Relaxed surfaces of Na2SrGeSb2P6O24 (C2/c)

Miller indices refer to the conventional cell with roughly a = 16.5 Å, b = 15.4 Å, c = 8.0 Å, beta = 115.8°. A slab's termination, or an adsorbate's site, needn't be the most stable one. Unless it was free, the lattice is the bulk crystal's, which may come from another functional.

A (31-1) slab (6 Ge, 12 Na, 144 O, 36 P, 12 Sb and 6 Sr atoms), relaxed in r2SCAN with the first 101 atoms held:
216
Lattice="11.5796 0 0 4.3858 15.8099 0 0 0 31.21" pbc="T T F"
P 10.545 5.36 11.938
P 6.839 13.306 11.935
O 11.021 3.875 11.963
Na 12.72 8.406 12.208
Na 9.714 15.714 12.496
P 7.567 2.954 12.747
O 8.943 10.246 12.704
O 0.913 1.93 12.847
O 6.989 4.419 12.762
P 3.996 10.763 12.811
O 3.757 12.321 12.843
O 3.202 2.897 12.938
O 7.841 7.026 12.984
O 11.391 10.672 12.972
O 15.674 15.028 12.953
Ge 10.709 2.453 13.174
Ge 7.112 10.358 13.174
O 6.636 2.01 13.411
O 10.129 5.689 13.396
O 2.833 10.044 13.376
O 6.383 13.691 13.364
O 8.925 2.977 13.501
O 10.467 8.396 13.505
P 10.228 9.953 13.537
O 2.85 0.488 13.586
P 2.271 1.953 13.601
O 5.281 10.471 13.644
Na 4.51 5.003 13.852
Na 13.083 12.311 14.14
O 10.397 1.031 14.385
O 12.465 6.834 14.395
P 7.385 7.41 14.413
O 7.235 8.956 14.432
P 15.258 15.357 14.411
O 7.526 11.549 14.526
O 8.793 14.31 14.538
O 11.237 3.529 14.582
O 11.082 15.283 14.704
Sb 10.54 6.923 14.825
O 3.326 7.149 14.815
O 6.148 6.775 14.927
Sb 6.91 14.808 14.852
O 9.845 10.249 15.012
O 14.238 14.493 15.046
O 1.945 2.206 15.094
O 2.267 4.935 15.248
O 5.031 15.307 15.219
P 2.102 6.499 15.341
O 8.623 7.041 15.314
O 10.703 12.886 15.29
P 10.134 14.354 15.365
Sr 8.077 1.401 15.592
Sr 4.825 8.957 15.761
O 4.278 3.318 16.038
P 10.8 3.86 16.012
P 7.154 11.814 15.988
O 10.635 5.424 16.104
O 12.257 10.861 16.133
O 6.584 13.282 16.062
O 3.057 0.109 16.341
O 10.957 8.152 16.259
O 14.629 11.675 16.307
O 6.754 3.583 16.425
O 9.576 3.21 16.538
Sb 2.362 3.435 16.528
Sb 10.377 11.36 16.501
O 6.206 10.886 16.648
O 13.244 6.83 16.771
O 8.494 11.858 16.815
O 9.762 14.619 16.827
O 5.666 1.402 16.921
P 5.516 2.948 16.939
P 13.609 10.812 16.942
O 12.016 3.525 16.957
O 14.084 9.327 16.967
Na 4.204 13.857 17.212
Na 8.392 5.355 17.501
O 12.007 15.698 17.709
P 2.674 0.405 17.815
O 2.434 1.962 17.847
P 10.631 8.405 17.752
O 10.052 9.87 17.766
O 3.976 7.381 17.851
O 6.266 8.349 17.942
O 10.069 0.314 17.977
O 2.772 4.669 17.957
O 10.905 12.477 17.988
Ge 5.79 0 18.178
Ge 2.193 7.905 18.178
O 5.061 3.333 18.369
O 9.699 7.461 18.415
O 13.193 11.141 18.4
O 5.896 15.496 18.38
O 11.989 8.429 18.506
O 13.531 13.848 18.51
P 13.291 15.405 18.542
O 3.959 0.112 18.648
O 5.913 5.94 18.591
P 5.334 7.405 18.605
Na 7.573 10.455 18.856
Na 11.761 1.953 19.145
O 5.865 4.631 7.719
O 14.133 12.494 7.676
O 4.489 2.332 7.776
O 12.505 9.306 7.918
Ge 12.3 12.806 7.901
O 8.333 5.308 7.959
O 4.946 13.231 8.206
O 2.617 4.294 8.428
O 7.526 2.936 8.479
Ge 4.305 4.221 8.53
P 7.227 4.513 8.486
O 4.218 10.814 8.502
P 3.801 12.376 8.56
Na 6.038 15.174 9.113
P 4.469 1.746 9.182
P 12.243 9.899 9.238
O 11.926 11.46 9.224
O 9.484 1.303 9.308
O 4.465 5.906 9.442
Na 10.092 7.332 9.432
O 12.547 14.138 9.36
O 5.822 0.903 9.484
O 5.729 8.819 9.524
O 3.341 0.888 9.622
Sb 7.632 1.529 9.795
O 11.903 1.711 9.83
O 8.039 9.9 9.762
Sb 3.903 9.467 9.854
O 4.595 3.084 10.034
O 6.836 4.799 9.98
O 14.872 12.55 10.042
O 11.167 9.322 10.146
O 13.601 9.811 10.159
O 15.258 15.293 10.249
P 10.685 1.032 10.328
O 7.692 7.484 10.291
P 7.077 8.94 10.352
Sr 1.879 3.5 10.696
Sr 9.756 11.51 10.699
O 3.498 7.779 10.769
P 12.168 14.286 10.83
P 4.116 6.315 10.86
O 5.605 13.677 11.04
O 7.681 0.042 11.085
O 9.197 5.409 11.129
O 7.845 2.727 11.238
O 11.543 6.243 11.282
O 4.421 10.49 11.35
O 10.91 13.637 11.289
O 8.067 13.947 11.408
Sb 7.32 5.922 11.47
Sb 15.272 13.772 11.503
O 3.145 5.479 11.615
O 10.174 1.404 11.724
O 5.433 6.448 11.723
O 6.679 9.177 11.818
O 13.328 13.842 11.809
O 6.984 11.761 11.928
O 9.896 4.455 19.192
P 2.419 5.014 19.43
O 1.838 6.452 19.377
P 10.35 12.891 19.383
O 10.301 14.434 19.417
O 6.209 1.188 19.557
O 2.653 8.95 19.59
O 5.193 10.289 19.622
O 7.522 3.912 19.716
O 3.838 12.393 19.733
O 9.071 12.294 19.834
Sb 5.659 4.501 19.921
Sb 13.464 12.367 19.918
O 12.942 15.681 20.024
O 1.479 4.095 20.129
O 5.05 7.663 20.097
O 6.26 12.575 20.072
O 3.784 5.065 20.199
P 9.005 4.023 20.325
P 5.099 11.689 20.329
O 11.534 12.46 20.314
Sr 10.915 6.605 20.489
O 9.424 2.484 20.647
Sr 7.403 14.624 20.731
O 1.239 1.077 20.853
P 5.735 1.486 20.989
O 5.15 2.958 21.042
O 9.52 8.579 20.963
P 13.676 9.233 21
O 13.402 10.777 21.088
O 7.159 9.388 21.152
Sb 5.195 9.165 21.33
O 6.193 5.658 21.43
O 4.697 0.582 21.546
O 9.137 4.876 21.534
O 12.484 8.478 21.462
O 13.795 13.498 21.468
Sb 8.844 0.881 21.603
Na 2.621 2.805 21.811
O 4.965 11.152 21.808
O 7.05 1.626 21.859
P 8.397 8.774 21.943
O 3.336 8.973 21.922
O 10.641 0.455 22.09
P 0.674 0.62 22.205
O 7.906 7.289 22.333
Na 10.919 10.7 22.419
O 5.597 15.039 22.454
P 6.51 6.568 22.66
O 5.516 7.799 22.705
O 12.592 15.26 22.746
P 13.08 13.731 22.864
O 11.873 12.852 23.038
O 8.791 9.602 23.111
O 1.007 1.685 23.214
O 6.536 5.833 23.921
O 14.048 13.571 23.99

A (33-1) slab (6 Ge, 12 Na, 144 O, 36 P, 12 Sb and 6 Sr atoms), relaxed in r2SCAN with the first 84 atoms held:
216
Lattice="11.282 0 0 4.4116 22.0315 0 0 0 26.4612" pbc="T T F"
O 6.121 18.402 11.147
O 6.919 3.784 11.158
O 12.22 11.153 11.188
Ge 0.377 1.054 11.388
Sb 8.64 4.744 11.37
Sb 5.63 8.413 11.386
Ge 2.583 12.07 11.388
Sb 10.818 15.727 11.389
Sb 7.808 19.396 11.406
O 10.327 5.737 11.628
O 4.228 12.987 11.588
O 9.529 20.356 11.617
O 2.121 1.621 11.832
O 7.452 9.052 11.817
O 12.619 16.373 11.869
O 3.342 3.73 12.33
O 13.002 13.397 12.342
O 7.724 6.111 12.386
O 13.803 18.493 12.433
O 6.888 20.763 12.415
O 10.914 2.358 12.466
O 4.828 9.757 12.521
O 8.773 11.091 12.465
O 5.751 14.762 12.469
O 10.023 17.069 12.53
O 11.83 7.43 12.678
O 11.098 22.026 12.665
P 4.969 13.559 12.834
O 4.703 21.856 12.826
P 2.801 2.486 12.929
Na 2.906 6.276 12.885
O 5.542 7.125 12.89
Na 8.188 13.61 12.939
O 10.773 14.405 12.856
P 10.242 20.845 12.934
O 8.868 3.691 13.023
P 10.987 6.246 12.966
P 8.138 9.859 12.984
O 2.796 11.111 12.999
P 13.243 17.251 13.019
Sr 13.52 20.934 13.044
O 7.989 18.355 13.079
O 11.908 5.058 13.439
Sr 11.669 9.847 13.417
O 5.917 12.426 13.382
P 11.945 13.53 13.443
P 9.789 2.504 13.495
P 6.694 6.263 13.532
P 3.664 9.936 13.527
Na 5.718 17.171 13.522
O 11.111 19.67 13.462
P 5.768 20.922 13.477
O 3.952 1.624 13.571
Na 6.589 2.473 13.576
O 9.203 8.924 13.636
O 14.415 16.376 13.606
P 8.937 17.221 13.628
O 8.946 1.319 13.783
O 2.809 8.755 13.796
O 3.883 13.711 13.931
O 9.078 21.024 13.94
O 9.863 6.392 13.996
O 7.018 10.018 14.047
O 11.385 12.288 14.028
O 8.156 16.019 13.992
O 5.134 19.69 13.996
O 1.77 2.638 14.076
O 6.153 5.019 14.131
O 12.186 17.384 14.119
O 7.373 7.128 14.629
O 12.569 14.408 14.592
O 6.454 21.729 14.644
O 10.45 3.012 14.833
O 4.378 10.425 14.844
O 9.679 17.794 14.874
Sb 3.865 0.337 15.075
Sb 0.855 4.005 15.092
Ge 9.118 7.695 15.074
Sb 6.098 11.385 15.055
Sb 3.088 15.054 15.072
Ge 11.323 18.711 15.074
O 2.576 4.965 15.303
O 7.785 12.378 15.314
O 12.968 19.628 15.273
O 6.919 6.42 7.848
Sb 8.441 1.54 7.891
Sb 10.657 12.295 7.866
O 6.21 21.277 7.897
O 12.14 13.612 7.951
O 9.287 17.426 7.993
O 10.085 2.665 8.104
O 3.811 9.549 8.237
O 4.015 8.114 8.515
O 9.369 14.022 8.451
O 14.145 21.899 8.533
O 11.926 10.78 8.64
O 4.855 11.812 8.637
O 6.318 18.094 8.592
O 7.329 3.083 8.734
Ge 7.714 17.139 8.774
O 13.74 15.351 8.886
O 7.393 15.453 8.936
O 8.291 8.198 8.97
O 10.543 19.465 8.975
O 11.569 4.516 9.054
P 7.493 6.929 9.134
O 3.143 0.881 9.178
P 12.846 14.213 9.206
P 10.053 18.121 9.215
P 10.776 3.296 9.347
O 5.205 4.255 9.302
P 4.45 10.563 9.327
P 6.671 21.679 9.26
O 3.054 5.999 9.447
Sr 4.861 14.192 9.511
P 8.391 14.302 9.557
O 4.173 18.952 9.567
O 7.825 0.697 9.662
Sr 2.869 3.53 9.689
Na 10.845 7.284 9.703
P 3.006 7.476 9.66
O 1.677 8.126 9.669
P 6.233 3.265 9.803
O 8.472 5.845 9.756
O 10.181 11.881 9.79
O 13.69 13.076 9.833
O 7.646 20.466 9.792
Na 9.942 21.871 9.767
O 11.005 17.131 9.895
P 5.232 17.988 9.865
P 13.491 21.785 9.917
O 0.479 2.251 9.965
O 5.673 9.811 9.958
Na 8.268 10.328 10.019
P 11.265 10.707 10.044
O 7.438 13.276 10.045
O 4.951 16.536 10.041
Na 13.391 18.322 10.05
O 5.466 2.027 10.218
O 6.341 7.072 10.202
O 11.636 14.493 10.161
O 8.682 17.972 10.187
O 5.545 21.767 10.31
O 9.604 3.412 10.371
O 3.387 10.729 10.42
O 10.54 9.484 10.48
O 13.036 20.483 10.494
O 9.049 15.084 10.779
O 9.932 0.456 11.025
O 3.787 7.806 11.018
O 10.872 8.246 15.47
O 4.924 15.633 15.475
O 5.596 1.052 15.598
O 14.645 21.295 15.882
O 10.473 20.026 16.042
O 11.253 5.349 16.125
O 11.867 10.421 16.088
O 5.145 12.68 16.131
O 6.502 17.469 16.074
O 6.769 3.115 16.154
O 8.448 9.014 16.169
O 9.394 14.031 16.236
O 13.613 16.383 16.231
Na 6.12 19.71 16.219
O 4.199 6.63 16.291
O 3.079 1.728 16.415
P 14.026 20.029 16.355
O 9.068 6.466 16.503
Na 11.568 12.741 16.482
O 2.942 13.707 16.502
O 3.847 18.848 16.489
O 8.198 21.037 16.485
Na 9.782 1.378 16.628
Sr 6.693 5.53 16.593
P 3.241 5.553 16.626
P 11.602 9.049 16.589
O 6.272 10.196 16.616
P 5.723 16.321 16.628
P 6.55 1.734 16.687
Na 3.94 9.069 16.713
P 8.32 13.072 16.657
O 11.54 17.712 16.652
O 0.931 2.926 16.785
O 1.653 8.199 16.879
O 7.04 15.348 16.872
Sr 9.269 16.45 16.962
O 7.669 0.882 17.09
O 4.262 4.349 17.129
P 10.062 5.449 17.148
P 7.321 9.173 17.22
P 3.96 12.68 17.179
P 12.455 16.599 17.246
P 9.413 20.146 17.18
O 3.303 11.334 17.311
P 1.728 1.787 17.424
O 7.102 13.947 17.399
O 9.331 4.209 17.476
O 6.565 7.88 17.478
O 8.746 18.828 17.491
O 11.593 15.438 17.582
O 1.031 0.542 17.682
Ge 4.082 2.717 17.667
O 8.657 12.063 17.695
O 2.252 5.705 17.753
O 4.868 16.562 17.846
O 13.499 19.933 17.809
O 5.54 1.908 18.006
O 10.94 8.842 17.979
O 9.917 20.911 18.35
O 10.757 6.105 18.379
Sb 14.811 18.363 18.437
O 7.823 9.705 18.539
O 4.404 13.217 18.501
O 13.217 17.181 18.474
O 2.605 2.414 18.607
Sb 12.275 7.368 18.632

A (33-1) slab (6 Ge, 12 Na, 144 O, 36 P, 12 Sb and 6 Sr atoms), relaxed in r2SCAN with the first 84 atoms held:
216
Lattice="11.282 0 0 4.4116 22.0315 0 0 0 26.4612" pbc="T T F"
O 6.121 18.402 11.147
O 6.919 3.784 11.158
O 12.22 11.153 11.188
Ge 0.377 1.054 11.388
Sb 8.64 4.744 11.37
Sb 5.63 8.413 11.386
Ge 2.583 12.07 11.388
Sb 10.818 15.727 11.389
Sb 7.808 19.396 11.406
O 10.327 5.737 11.628
O 4.228 12.987 11.588
O 9.529 20.356 11.617
O 2.121 1.621 11.832
O 7.452 9.052 11.817
O 12.619 16.373 11.869
O 3.342 3.73 12.33
O 13.002 13.397 12.342
O 7.724 6.111 12.386
O 13.803 18.493 12.433
O 6.888 20.763 12.415
O 10.914 2.358 12.466
O 4.828 9.757 12.521
O 8.773 11.091 12.465
O 5.751 14.762 12.469
O 10.023 17.069 12.53
O 11.83 7.43 12.678
O 11.098 22.026 12.665
P 4.969 13.559 12.834
O 4.703 21.856 12.826
P 2.801 2.486 12.929
Na 2.906 6.276 12.885
O 5.542 7.125 12.89
Na 8.188 13.61 12.939
O 10.773 14.405 12.856
P 10.242 20.845 12.934
O 8.868 3.691 13.023
P 10.987 6.246 12.966
P 8.138 9.859 12.984
O 2.796 11.111 12.999
P 13.243 17.251 13.019
Sr 13.52 20.934 13.044
O 7.989 18.355 13.079
O 11.908 5.058 13.439
Sr 11.669 9.847 13.417
O 5.917 12.426 13.382
P 11.945 13.53 13.443
P 9.789 2.504 13.495
P 6.694 6.263 13.532
P 3.664 9.936 13.527
Na 5.718 17.171 13.522
O 11.111 19.67 13.462
P 5.768 20.922 13.477
O 3.952 1.624 13.571
Na 6.589 2.473 13.576
O 9.203 8.924 13.636
O 14.415 16.376 13.606
P 8.937 17.221 13.628
O 8.946 1.319 13.783
O 2.809 8.755 13.796
O 3.883 13.711 13.931
O 9.078 21.024 13.94
O 9.863 6.392 13.996
O 7.018 10.018 14.047
O 11.385 12.288 14.028
O 8.156 16.019 13.992
O 5.134 19.69 13.996
O 1.77 2.638 14.076
O 6.153 5.019 14.131
O 12.186 17.384 14.119
O 7.373 7.128 14.629
O 12.569 14.408 14.592
O 6.454 21.729 14.644
O 10.45 3.012 14.833
O 4.378 10.425 14.844
O 9.679 17.794 14.874
Sb 3.865 0.337 15.075
Sb 0.855 4.005 15.092
Ge 9.118 7.695 15.074
Sb 6.098 11.385 15.055
Sb 3.088 15.054 15.072
Ge 11.323 18.711 15.074
O 2.576 4.965 15.303
O 7.785 12.378 15.314
O 12.968 19.628 15.273
Sb 8.495 1.467 7.852
Sb 10.652 12.273 7.869
O 6.186 21.279 7.903
O 12.129 13.593 7.951
O 9.253 17.378 7.993
O 10.1 2.636 8.094
O 6.482 5.643 8.219
O 7.898 7.737 8.189
O 3.838 9.501 8.243
O 9.354 14.01 8.449
O 4.081 8.067 8.514
O 11.922 10.771 8.643
O 4.864 11.789 8.634
O 6.286 18.062 8.596
O 14.094 21.892 8.55
O 7.42 3.135 8.68
Ge 7.688 17.121 8.799
O 13.735 15.33 8.871
O 10.559 19.416 8.931
O 11.527 4.533 9.035
O 7.369 15.427 8.974
O 5.667 4.823 9.13
P 7.357 6.713 9.075
P 12.837 14.199 9.204
P 10.04 18.088 9.196
O 3.136 0.871 9.292
P 10.761 3.299 9.337
P 4.45 10.543 9.324
P 6.647 21.68 9.255
O 3.17 5.915 9.443
Sr 4.819 14.211 9.514
O 7.782 0.752 9.649
P 3.055 7.393 9.638
O 1.729 8.033 9.625
P 8.39 14.292 9.567
O 4.149 18.945 9.589
Sr 2.801 3.438 9.72
P 6.355 3.462 9.694
Na 10.958 7.218 9.739
O 8.485 5.859 9.756
O 10.176 11.866 9.797
O 13.689 13.064 9.828
O 7.611 20.441 9.793
Na 5.341 0.18 9.902
O 5.186 2.564 9.886
O 10.99 17.096 9.883
P 5.213 17.985 9.885
P 13.434 21.818 9.948
O 0.474 2.282 9.975
O 5.688 9.809 9.965
P 11.26 10.687 10.049
O 7.465 13.234 10.058
O 4.927 16.533 10.073
Na 13.353 18.36 10.063
O 6.386 7.094 10.207
Na 8.036 10.901 10.226
O 11.635 14.483 10.163
O 8.676 17.959 10.184
O 5.496 21.774 10.303
O 9.578 3.41 10.351
O 3.386 10.716 10.411
O 10.547 9.452 10.466
O 12.976 20.523 10.522
O 9.048 15.064 10.786
O 9.897 0.499 11.021
O 3.818 7.767 11.006
O 10.876 8.235 15.461
O 4.925 15.634 15.466
O 5.597 1.067 15.58
O 14.643 21.3 15.864
O 10.476 20.03 16.035
O 6.772 3.127 16.137
O 11.255 5.351 16.118
O 11.868 10.416 16.061
O 5.15 12.688 16.12
O 6.5 17.47 16.061
O 8.45 9.005 16.166
O 9.383 14.082 16.158
O 13.611 16.387 16.226
Na 6.147 19.7 16.228
O 4.196 6.631 16.282
P 14.031 20.034 16.349
O 3.08 1.734 16.409
O 9.064 6.45 16.494
Na 11.518 12.732 16.51
O 2.941 13.706 16.494
O 3.853 18.855 16.479
O 8.196 21.042 16.48
Sr 6.681 5.546 16.609
P 3.239 5.557 16.627
P 11.606 9.048 16.576
O 6.289 10.211 16.62
P 8.352 13.098 16.632
P 5.726 16.321 16.62
Na 9.804 1.365 16.674
P 6.556 1.745 16.671
O 11.541 17.714 16.651
O 0.933 2.929 16.783
Na 3.987 9.093 16.761
O 1.657 8.202 16.872
O 7.041 15.355 16.87
Sr 9.267 16.461 16.976
O 7.677 0.895 17.066
O 4.261 4.352 17.13
P 10.065 5.446 17.147
P 7.32 9.16 17.226
P 3.97 12.69 17.182
P 12.457 16.602 17.246
P 9.421 20.153 17.184
O 3.322 11.341 17.316
P 1.732 1.789 17.421
O 6.532 7.875 17.427
O 7.13 13.953 17.396
O 9.351 4.199 17.482
O 8.748 18.837 17.485
O 11.596 15.444 17.589
O 1.029 0.547 17.677
Ge 4.087 2.719 17.664
O 8.75 12.106 17.656
O 2.251 5.708 17.753
O 4.866 16.571 17.834
O 13.512 19.944 17.805
O 5.551 1.917 17.992
O 10.943 8.852 17.967
O 9.923 20.939 18.335
O 10.758 6.115 18.371
Sb 14.825 18.362 18.428
O 7.828 9.656 18.548
O 4.422 13.26 18.485
O 13.224 17.189 18.469
O 2.61 2.412 18.604
Sb 12.272 7.382 18.628

A (51-2) slab (8 Ge, 16 Na, 192 O, 48 P, 16 Sb and 8 Sr atoms), relaxed in r2SCAN with the first 139 atoms held:
288
Lattice="11.5796 0 0 -5.8716 26.6424 0 0 0 29.6452" pbc="T T F"
O 2.217 6.721 12.04
Sb -2.944 18.172 12.043
O 9.402 3.008 12.095
O 0.763 16.088 12.12
O 4.464 17.679 12.099
P 4.322 3.571 12.221
O 1.031 11.327 12.217
Sr -0.859 24.09 12.25
O 3.319 9.937 12.37
P 0.288 17.551 12.374
O 6.753 18.603 12.445
Sb 7.476 3.015 12.534
O 4.172 5.086 12.529
O 10.782 0.983 12.576
O 3.084 2.851 12.606
O 0.262 3.239 12.566
O 2.235 14.011 12.622
P -2.69 15.035 12.717
O 5.702 22.68 12.743
Na -1.56 8.436 12.873
O 4.524 14.944 12.893
P 10.618 2.501 12.96
O 5.56 3.039 13.036
Ge 0.451 14.464 13.042
O -3.269 16.472 13.007
O -3.559 21.312 12.976
O -4.657 25.889 13.048
O 4.462 7.615 13.109
O 4.172 12.456 13.078
P 1.865 26.426 13.124
O 7.958 13.983 13.191
Na 2.463 20.491 13.211
O 6.781 6.247 13.342
P 3.593 13.892 13.367
O 7.571 1.302 13.508
O -1.332 14.917 13.462
O 0.64 25.689 13.518
O -2.181 26.077 13.478
O 5.73 10.324 13.639
O -3.269 23.841 13.555
Sb 5.006 25.912 13.551
P 0.615 11.377 13.711
O -2.416 18.99 13.714
Sr 1.762 4.837 13.835
O -0.128 17.6 13.868
P -3.419 25.356 13.864
Sb 3.846 10.755 14.041
O 8.018 11.249 13.985
O 0.14 12.84 13.965
O -1.314 22.206 14.044
O 3.081 25.919 13.99
O 7.64 8.785 14.111
O 7.893 3.953 14.173
O -0.405 10.409 14.172
Na 5.832 16.841 14.187
P 5.318 22.694 14.246
O 10.181 2.558 14.427
O 1.134 22.574 14.388
P 7.07 10.212 14.459
O 1.967 11.176 14.496
O 0.21 20.238 14.484
Ge -3.145 22.228 14.527
O 9.193 6.638 14.558
P 4.09 7.601 14.595
O 0.979 15.255 14.627
O 5.079 24.218 14.57
O 4.155 21.881 14.666
P -0.03 21.762 14.808
Na 5.328 0.973 14.867
O -0.014 7.404 14.882
O 3.521 9.029 14.943
O 3.267 13.86 14.881
Sb 7.314 7.058 15.013
O 6.603 22.25 15.01
O -0.559 4.974 15.089
O 3.142 6.565 15.069
O 2.208 18.537 15.064
O 11.288 0.213 15.186
Sr -2.181 12.976 15.219
P -2.872 19.1 15.19
P -1.034 6.437 15.343
O -3.875 25.466 15.34
O 5.431 7.489 15.415
O 3.589 16.511 15.546
Sb 0.283 18.544 15.503
O 4.648 18.767 15.536
O -3.022 20.615 15.499
O 0.913 2.897 15.592
O 7.47 18.379 15.576
P 7.567 3.921 15.687
O 4.379 11.566 15.712
Na 2.826 23.965 15.843
O 3.202 3.83 15.863
O 6.698 10.198 15.945
P 3.424 18.03 15.93
O 2.85 1.342 16.047
Ge 10.709 3.35 16.012
O 6.989 5.358 15.976
O 5.6 14.775 16.018
O -1.634 18.567 16.006
P 0.543 15.312 16.094
O -2.732 23.143 16.078
O 6.636 2.869 16.161
Na 1.14 9.377 16.181
P 2.271 2.778 16.337
O -0.413 21.776 16.311
O 8.925 3.803 16.432
O 8.076 14.963 16.448
O 6.989 12.727 16.525
O -0.682 14.575 16.488
Sb 3.684 14.798 16.52
O 0.378 16.831 16.478
O -1.464 25.853 16.609
P 10.872 0.263 16.68
O 7.841 7.876 16.684
O 10.129 6.486 16.837
P 6.839 14.242 16.833
Sr 6.147 20.366 16.804
O 10.397 1.726 16.934
O 6.696 0.135 16.955
O 8.943 11.092 17.014
O 1.758 14.805 16.959
Sb -3.347 26.283 17.011
O 0.699 19.481 17.142
O 0.446 24.313 17.08
O 3.98 25.937 17.142
Na 4.51 5.727 17.156
P 3.996 11.58 17.216
O -0.188 11.46 17.357
O 2.987 18.087 17.397
P -0.124 25.741 17.429
O 0.645 0.062 17.465
O -1.112 9.124 17.453
Ge 7.112 11.114 17.497
O 3.757 13.104 17.54
O 2 22.166 17.528
O -0.343 4.141 17.596
O 2.833 10.768 17.636
P -3.103 23.129 17.564
O 3.439 5.591 7.489
O -3.577 17.829 7.81
O 7.352 2.389 8.235
O -1.441 25.462 8.174
O 5.423 6.981 8.37
O 5.519 4.515 8.471
P 4.455 5.846 8.531
O -2.016 16.08 8.732
O 4.792 1.198 8.833
O 8.628 10.188 8.881
P -2.597 17.511 8.903
O -1.463 18.506 8.914
O -0.531 13.944 9.08
O 2.066 22.189 9.098
O 0.839 26.187 9.068
Sb 5.706 2.807 9.217
P -0.749 26.232 9.206
O 8.941 0.767 9.435
P 8.452 2.186 9.35
O 9.413 3.285 9.412
Sb -2.449 14.15 9.392
O 3.811 25.029 9.525
Sr 6.637 8.767 9.587
O 0.532 11.843 9.716
O 1.861 14.074 9.839
O 3.792 5.79 9.957
Ge 2.251 25.729 10.027
O 1.023 8.132 10.058
O 2.606 10.336 10.085
P 0.559 13.383 10.063
O 5.662 18.657 10.058
Na -0.38 20.235 10.106
O 5.596 23.455 10.114
O -5.391 25.893 10.105
P 9.009 10.639 10.266
O -3.372 17.459 10.295
P 5.112 24.937 10.388
O 5.083 10.556 10.548
O -2.455 12.172 10.462
P 1.893 22.585 10.507
O 7.218 2.304 10.603
O 4.008 8.326 10.603
O 4.63 3.291 10.734
Na 10.037 5.085 10.653
O -1.174 9.93 10.708
Sb 0.75 10.133 10.725
O -4.584 21.289 10.682
O 1.603 24.155 10.721
O -1.143 26.081 10.661
P 3.832 9.833 10.904
Na 2.372 0.246 10.998
Sr 3.031 16.013 11.048
O -2.32 22.43 11.034
O 5.933 6.745 11.113
Sb 5.175 21.846 11.133
O -2.431 14.985 11.194
O -2.554 19.947 11.19
O 8.021 10.082 11.281
O 0.813 21.928 11.337
O 3.281 22.283 11.34
O 8.401 6.935 11.418
O 7.309 4.685 11.516
Ge 4.047 6.718 11.514
P 0.929 7.454 11.483
O -0.043 13.63 11.473
P 5.431 18.674 11.511
P -3.216 21.336 11.48
O -1.054 17.746 11.619
O 2.249 26.502 11.65
O -0.196 6.499 11.699
P 7.172 6.225 11.846
O 1.345 18.484 11.905
O 4.766 20.123 11.92
O 4.574 24.983 11.875
Na 7.004 12.069 12.093
O 0.759 8.788 12.289
O 4.444 21.902 17.467
Na -2.799 17.265 17.684
O 1.947 2.775 17.859
P -1.365 10.717 17.927
O -3.676 24.566 17.909
Sr 8.09 1.782 17.98
O 5.26 11.099 17.955
Sb 0.156 22.549 18.039
O 3.286 7.299 18.09
O -4.048 22.102 18.063
P 7.392 7.933 18.169
O 4.039 15.765 18.165
O 6.435 14.341 18.321
O -1.745 23.047 18.341
Sb -1.052 7.482 18.407
O 7.044 9.383 18.446
O 0.882 7.526 18.461
Na 1.047 13.188 18.523
P 3.322 21.969 18.463
O 6.302 6.997 18.601
O -4.139 19.155 18.636
P 0.167 19.344 18.619
O 2.899 0.454 18.758
O -1.098 18.604 18.825
O 5.023 18.931 18.817
O -0.488 25.932 18.914
P -0.893 4.282 19.031
O 8.674 7.493 19.032
Ge 3.18 18.796 19.028
O -0.129 20.864 19.01
P 2.252 6.971 19.13
O 7.463 11.862 19.109
O 6.569 16.905 19.097
O 6.351 2.886 19.157
O 2.103 5.368 19.17
O 3.09 20.598 19.197
Na 5.333 24.404 19.175
O 9.365 3.648 19.305
Sr 4.489 9.167 19.414
O -1.591 10.627 19.381
O 1.356 18.795 19.424
O 3.471 23.097 19.428
O -0.914 5.794 19.451
P 6.388 18.429 19.474
Sb 2.114 3.474 19.609
P 3.415 15.782 19.62
Na -2.583 20.537 19.641
O 4.023 3.432 19.689
O 0.591 23.484 19.709
O 2.189 14.978 19.759
O 0.2 3.619 19.98
O 3.316 17.292 20.014
P 2.126 0.296 20.131
Na 7.417 4.997 20.059
Sb 6.486 15.05 20.164
O -5.016 26.217 20.17
P 5.429 2.906 20.348
O 2.504 7.589 20.453
O 4.576 15.244 20.524
O 2.012 1.802 20.632
P 6.87 11.762 20.564
Ge -0.932 26.344 20.581
O 5.835 10.663 20.713
O 6.078 13.106 20.752
O 5.226 1.416 20.868
O 6.445 18.638 20.944
O -2.64 26.244 21.01
O -1.464 23.098 21.144
P -0.041 23.554 21.167
O 5.817 3.825 21.432
O -0.002 25.202 21.459
O 7.986 11.684 21.562
O 0.86 22.968 22.186
